Relaxed point defects in HfCs2Cl6 (Fm-3m)

Each is one defect in a periodic cell, named by the atoms that it adds and removes. Nearby atoms may have rearranged, and its site needn't be the most stable one. Unless it was free, the lattice is the bulk crystal's, which may come from another functional.

S in place of one Cl atom (Cl35Cs12Hf6S, charge -1), relaxed in r2SCAN+rVV10:
54
Lattice="10.2929 -5.1464 5.1464 10.2929 5.1464 -5.1464 5.1464 10.2929 5.1464" pbc="T T T"
Cl 10.223 5.147 -2.661
Cs 7.731 2.638 -2.637
Cs 12.832 2.64 -2.641
Cs 12.83 7.667 -2.64
Hf 0.171 0.006 0.001
S 2.474 0.003 0.005
Cl 7.847 0.002 -0.004
Hf 10.294 0.001 -0.001
Cl 12.739 -0.001 0.001
Cl 18.119 0.008 -0.004
Cl 10.293 2.45 0
Cl 5.191 2.714 -0.002
Cl 15.417 2.707 0.006
Hf 5.154 5.157 0.01
Cl 7.6 5.177 0.021
Cl 12.991 5.159 0.01
Hf 15.441 5.15 0.004
Cl 17.889 5.167 0.024
Cl 15.429 7.603 0.003
Cl 10.282 7.84 0.005
Hf 10.298 10.287 -0.009
Cl 12.745 10.275 -0.027
Cl 15.371 12.959 0
Cl 10.288 0.003 2.448
Cl 10.336 10.298 2.433
Cl 20.564 10.29 2.437
Cs 18.035 2.518 2.526
Cl 5.137 5.142 2.457
Cl 15.442 5.149 2.458
Cs 7.737 -2.631 2.634
Cs 12.842 -2.636 2.64
Cs 7.714 2.577 2.563
Cs 12.873 2.557 2.573
Cs 12.86 7.73 2.566
Cs 18.019 7.721 2.588
Cs 7.683 7.793 2.631
Cl 5.188 0.001 2.714
Cl 15.419 0.002 2.707
Cl 10.284 5.141 2.687
Cl 20.594 5.158 2.689
Cl 15.44 10.292 2.696
Cl 10.226 -2.655 5.147
Cl 15.449 2.46 5.141
Cl 10.297 2.689 5.144
Cl 7.846 5.137 5.132
Hf 10.296 5.143 5.139
Cl 12.744 5.123 5.124
Cl 18.14 5.135 5.133
Cl 10.336 7.58 5.14
Cl 20.564 7.59 5.147
Cl 15.435 7.845 5.144
Cl 12.996 0.014 5.161
Cs 12.89 2.625 7.777
Cl 15.374 5.155 7.808

S in place of one Cl atom (Cl35Cs12Hf6S, charge +1), relaxed in r2SCAN+rVV10:
54
Lattice="10.2929 -5.1464 5.1464 10.2929 5.1464 -5.1464 5.1464 10.2929 5.1464" pbc="T T T"
Hf 10.151 5.153 -4.863
Cl 10.411 5.15 -2.543
Cs 12.9 7.841 -2.544
Cl 7.626 5.105 -0.051
Cl 10.297 7.845 -0.05
Cl 7.81 -0.009 0.012
Hf 10.259 -0.002 0.004
Cl 10.258 2.443 -0.021
Cl 5.114 2.721 -0.011
Cl 15.416 2.717 -0.017
Cl 12.935 5.149 -0.012
Hf 5.179 5.174 0.006
Hf 15.375 5.17 -0.02
Cl 17.828 5.167 -0.038
Cl 15.4 7.614 -0.019
Cl 12.732 10.295 -0.002
Cl 15.314 13.026 0.096
Cl 15.389 5.169 2.432
Cl 10.284 10.27 2.439
Cs 7.637 -2.464 2.549
Cs 12.999 -2.302 2.468
Cl 10.284 0.019 2.454
Cl 5.19 5.15 2.453
Cs 7.902 7.452 2.48
Cl 20.58 10.267 2.484
Cs 7.721 2.559 2.583
Cs 12.868 2.582 2.571
Cs 17.926 2.696 2.612
Cs 12.855 7.706 2.587
Cs 17.972 7.71 2.567
Cs 12.783 12.782 2.625
Cs 18.028 12.751 2.596
Cl 5.031 0.017 2.66
Cl 15.503 0.091 2.698
Cl 10.383 5.079 2.735
Cl 20.552 5.155 2.69
Cl 15.395 10.254 2.703
S 7.334 10.29 4.452
Cl 23.258 10.306 4.941
Cl 13.021 0.038 5.134
Cl 7.869 5.112 5.15
Hf 20.575 5.151 5.143
Cl 20.607 7.602 5.132
Cl 17.862 10.323 5.111
Cl 10.176 -2.722 5.232
Cl 15.48 2.479 5.229
Cl 10.308 2.662 5.179
Hf 10.323 5.1 5.19
Cl 18.127 5.172 5.172
Cl 10.276 7.562 5.152
Cl 15.43 7.836 5.211
Cl 12.777 5.136 5.253
Cs 12.82 2.481 7.702
Cl 16.197 5.134 8.084

S in place of one Cl atom (Cl35Cs12Hf6S, charge +3), loosely relaxed in r2SCAN+rVV10:
54
Lattice="10.2929 -5.1464 5.1464 10.2929 5.1464 -5.1464 5.1464 10.2929 5.1464" pbc="T T T"
Cl 10.381 5.181 -2.743
Cs 7.736 2.546 -2.508
Cs 12.972 7.683 -2.504
Cs 12.787 2.562 -2.301
Cl 5.073 2.657 -0.075
Cl 7.53 5.089 -0.078
Hf 10.282 0.025 -0.009
Cl 12.736 0.017 -0.01
Hf 20.297 0.007 0.027
Cl 10.237 2.476 0.031
Cl 15.498 2.705 -0.004
Cl 17.938 5.144 0.016
Cl 13.045 5.183 0.03
Cl 15.512 7.598 -0.005
Hf 15.498 5.151 0.057
Cl 10.32 7.92 0.129
Cl 12.679 10.296 0.122
Cl 15.694 13.109 0.055
Cl 10.244 0.049 2.44
Cl 5.089 5.081 2.385
Cs 7.544 7.465 2.379
Cl 20.596 10.395 2.369
Cs 12.741 -2.345 2.48
Cs 7.67 2.556 2.506
Cs 12.9 2.574 2.478
Cl 15.483 5.143 2.485
Cl 20.619 5.099 2.487
Cs 7.762 -2.477 2.563
Cl 15.406 -0.03 2.635
Cs 17.93 2.558 2.604
Cs 12.99 7.694 2.556
Cs 17.92 7.773 2.612
Cl 5.171 -0.013 2.701
Cl 15.448 10.338 2.686
Cl 10.325 5.26 2.793
Cl 9.467 10.284 2.971
Hf 20.611 5.129 4.799
S 9.713 10.13 5.007
Cl 12.937 -0.008 5.115
Hf 15.369 -0.004 5.068
Cl 15.374 2.436 5.085
Cl 10.337 2.472 5.147
Cl 15.438 7.861 5.148
Cl 12.987 10.258 5.084
Cl 23.126 10.27 5.115
Cl 10.502 -2.795 5.177
Hf 10.315 4.783 5.15
Cl 18.24 5.14 5.212
Cl 7.942 5.19 5.154
Cl 12.674 5.279 5.175
Cl 20.611 7.498 5.218
Cl 9.549 8.089 5.191
Cs 12.998 2.545 7.696
Cl 15.642 5.148 7.963

S in place of one Cl atom (Cl35Cs12Hf6S, atomic moments summing to 0.6 μB), loosely relaxed in r2SCAN+rVV10:
54
Lattice="10.2929 -5.1464 5.1464 10.2929 5.1464 -5.1464 5.1464 10.2929 5.1464" pbc="T T T"
Hf 10.27 5.152 -5.062
Cs 7.687 2.563 -2.564
Cl 10.419 5.154 -2.648
Cs 12.858 7.781 -2.607
Cl 7.839 -0.007 0.007
Cl 10.289 2.445 -0.014
Cl 5.159 2.72 -0.001
Cl 15.415 2.714 -0.028
Cl 7.611 5.155 -0.018
Cl 12.961 5.159 -0.011
Hf 15.403 5.164 -0.033
Cl 17.853 5.172 -0.04
Cl 15.413 7.612 -0.029
Cl 10.278 7.839 -0.023
Cl 12.731 10.277 -0.013
Cl 15.31 12.983 0.077
Cl 10.295 0.009 2.449
Cl 5.166 5.157 2.45
Cl 15.42 5.162 2.421
Cl 10.297 10.281 2.438
Cl 20.586 10.274 2.46
Cs 18.009 12.811 2.542
Cs 7.731 -2.579 2.589
Cs 12.879 -2.508 2.572
Cs 7.724 2.574 2.564
Cs 12.872 2.577 2.565
Cs 17.975 2.602 2.57
Cs 7.747 7.656 2.582
Cs 12.861 7.719 2.572
Cs 18.002 7.709 2.568
Cl 5.087 0.01 2.659
Cl 15.447 0.027 2.697
Cl 10.329 5.125 2.708
Cl 20.573 5.164 2.687
Cl 15.427 10.274 2.697
S 7.59 10.3 5.012
Cl 13.003 0.024 5.147
Hf 15.453 0.021 5.147
Cl 7.865 5.122 5.142
Cl 18.128 5.149 5.145
Hf 20.574 5.143 5.138
Cl 20.581 7.593 5.146
Hf 15.435 10.289 5.145
Cl 17.885 10.298 5.134
Cl 23.24 10.298 5.124
Cl 10.161 -2.68 5.21
Cl 15.453 2.469 5.163
Cl 10.314 2.677 5.156
Hf 10.32 5.123 5.161
Cl 12.77 5.131 5.181
Cl 10.321 7.571 5.155
Cl 15.441 7.839 5.161
Cs 12.891 2.58 7.747
Cl 15.672 5.143 7.927

S in place of one Cl atom (Cl35Cs12Hf6S, charge +2, atomic moments summing to 0.7 μB), relaxed in r2SCAN+rVV10:
54
Lattice="10.2929 -5.1464 5.1464 10.2929 5.1464 -5.1464 5.1464 10.2929 5.1464" pbc="T T T"
Cl 10.458 5.182 -2.762
Cs 7.745 2.64 -2.492
Cs 12.833 2.498 -2.401
Cs 12.929 7.764 -2.445
Cl 12.669 0.032 0.007
Hf 20.254 0.019 0.036
Cl 7.749 0.057 -0.013
Hf 10.23 0.051 -0.006
Cl 10.222 2.496 0.015
Cl 5.038 2.691 0.027
Cl 15.459 2.673 0.001
Cl 7.541 5.127 -0.007
Cl 12.993 5.131 0.015
Hf 15.449 5.122 0.002
Cl 17.893 5.123 0.007
Cl 15.457 7.577 0.009
Cl 12.656 10.376 0.095
Cl 15.565 13.095 0.057
Cl 10.274 7.973 0.213
Cl 10.179 0.075 2.443
Cl 10.064 10.868 2.436
Cs 12.695 -2.304 2.53
Cl 5.098 5.145 2.461
Cl 15.448 5.109 2.456
Cs 7.632 7.536 2.519
Cs 13.015 7.603 2.539
Cl 20.568 10.173 2.507
Cs 7.713 -2.495 2.579
Cs 7.661 2.595 2.584
Cs 12.844 2.601 2.562
Cl 20.567 5.084 2.585
Cs 17.899 7.745 2.58
Cl 5.107 -0.004 2.697
Cl 15.398 -0.007 2.701
Cs 17.913 2.601 2.657
Cl 15.359 10.338 2.7
Cl 10.309 5.249 2.8
S 10.307 9.374 3.941
Hf 20.536 5.209 4.939
Hf 15.374 -0.012 5.148
Cl 10.283 2.599 5.136
Cl 18.117 5.185 5.138
Cl 20.533 7.632 5.055
Cl 23.09 10.287 5.14
Cl 10.378 -2.76 5.196
Cl 12.929 0.019 5.165
Cl 15.393 2.443 5.165
Hf 10.275 4.985 5.217
Cl 7.837 5.095 5.189
Cl 12.71 5.164 5.232
Cl 15.361 7.893 5.17
Cl 10.157 7.534 5.52
Cs 12.883 2.533 7.672
Cl 15.696 5.162 8.003
